Relaxed crystal structures

NaTaNbSe4 (P3m1), relaxed in optB86b-vdW:
{"group": "P3m1", "cell": {"a": 3.498, "c": 14.388}, "sites": [["Na", "1a", 0, 0, 0], ["Ta", "1b", "1/3", "2/3", 0.2659], ["Nb", "1a", 0, 0, 0.7364], ["Se", "1c", "2/3", "1/3", 0.149], ["Se", "1c", "2/3", "1/3", 0.3795], ["Se", "1c", "2/3", "1/3", 0.6223], ["Se", "1c", "2/3", "1/3", 0.8533]]}

Ta2CSe2 (R-3m), relaxed in optB86b-vdW:
{"group": "R-3m", "cell": {"a": 3.277, "c": 27.895}, "sites": [["C", "3a", 0, 0, 0], ["Ta", "6c", "1/3", "2/3", 0.0431], ["Se", "6c", 0, 0, 0.1079]]}

TaNbSe (P4/nmm), relaxed in optB86b-vdW:
{"group": "P4/nmm", "origin": 2, "cell": {"a": 3.38, "c": 9.843}, "sites": [["Ta", "2c", 0.25, 0.25, 0.0772], ["Nb", "2c", 0.25, 0.25, 0.7543], ["Se", "2c", 0.25, 0.25, 0.3661]]}

Ta2NSe2 (P-3m1), relaxed in optB86b-vdW:
{"group": "P-3m1", "cell": {"a": 3.355, "c": 8.85}, "sites": [["N", "1a", 0, 0, 0], ["Ta", "2d", "1/3", "2/3", 0.1242], ["Se", "2d", "2/3", "1/3", 0.3221]]}

Ta2BSe2 (P-3m1), relaxed in optB86b-vdW:
{"group": "P-3m1", "cell": {"a": 3.368, "c": 9.117}, "sites": [["B", "1a", 0, 0, 0], ["Ta", "2d", "1/3", "2/3", 0.1348], ["Se", "2d", "2/3", "1/3", 0.3261]]}

Ta2PSe2 (P-3m1), relaxed in optB86b-vdW:
{"group": "P-3m1", "cell": {"a": 3.598, "c": 8.994}, "sites": [["P", "1a", 0, 0, 0], ["Ta", "2d", "1/3", "2/3", 0.1442], ["Se", "2d", "2/3", "1/3", 0.3311]]}

BeTa2Se2 (P-3m1), relaxed in optB86b-vdW:
{"group": "P-3m1", "cell": {"a": 3.364, "c": 9.422}, "sites": [["Be", "1a", 0, 0, 0], ["Ta", "2d", "1/3", "2/3", 0.1486], ["Se", "2d", "2/3", "1/3", 0.331]]}

TiTa2Se6 (P-31m), relaxed in optB86b-vdW:
{"group": "P-31m", "cell": {"a": 6.038, "c": 6.199}, "sites": [["Ti", "1a", 0, 0, 0], ["Ta", "2c", "1/3", "2/3", 0], ["Se", "6k", 0.3298, 0, 0.2621]]}
